Relaxed point defects in AcAu3Zn2 (Cmcm)

Each is one defect in a periodic cell, named by the atoms that it adds and removes. Nearby atoms may have rearranged, and its site needn't be the most stable one. Unless it was free, the lattice is the bulk crystal's, which may come from another functional.

One Zn vacancy (Ac8Au24Zn15), relaxed in r2SCAN:
47
Lattice="0 8.7106 -5.4475 0 17.4211 0 10.5967 0 0" pbc="T T T"
Zn 2.215 13.057 -5.407
Ac 10.487 10.36 -4.169
Au 2.125 6.647 -4.068
Au 8.838 7.114 -4.073
Au 5.266 9.281 -4.127
Au 6.974 11.471 -4.126
Au 10.527 13.637 -4.099
Ac 5.427 14.712 -4.111
Au 8.878 15.867 -4.093
Au 5.266 17.976 -4.084
Au 3.138 19.734 -4.107
Au 6.979 20.167 -4.055
Au 10.536 22.335 -4.092
Ac 5.468 23.445 -4.063
Au 3.252 11.17 -4.024
Au 2.023 15.467 -4.039
Ac 10.456 19.055 -4.044
Zn 3.044 8.675 -2.849
Zn 2.228 21.707 -2.763
Zn 8.357 4.426 -2.694
Zn 7.49 8.858 -2.742
Zn 2.173 13.054 -2.726
Zn 8.332 13.153 -2.722
Zn 2.92 17.466 -2.699
Zn 7.481 17.527 -2.701
Ac 5.045 2.67 -1.369
Au 0.113 3.726 -1.373
Au 3.631 5.933 -1.372
Au 7.431 6.416 -1.359
Ac 0.151 7.052 -1.378
Au 5.258 8.157 -1.393
Au 1.578 10.194 -1.368
Au 8.504 10.739 -1.365
Ac 5.168 11.429 -1.361
Au 0.015 12.473 -1.369
Au 7.312 15.088 -1.372
Au 5.162 16.872 -1.357
Au 8.542 19.439 -1.369
Au 3.739 14.532 -1.34
Ac 0.072 15.701 -1.325
Au 2.483 17.646 -0.196
Zn 7.497 0.101 -0.037
Zn 8.359 4.428 -0.04
Zn 3.063 8.592 -0.017
Zn 7.484 8.839 -0.007
Zn 2.197 12.971 -0.003
Zn 8.327 13.143 -0.019
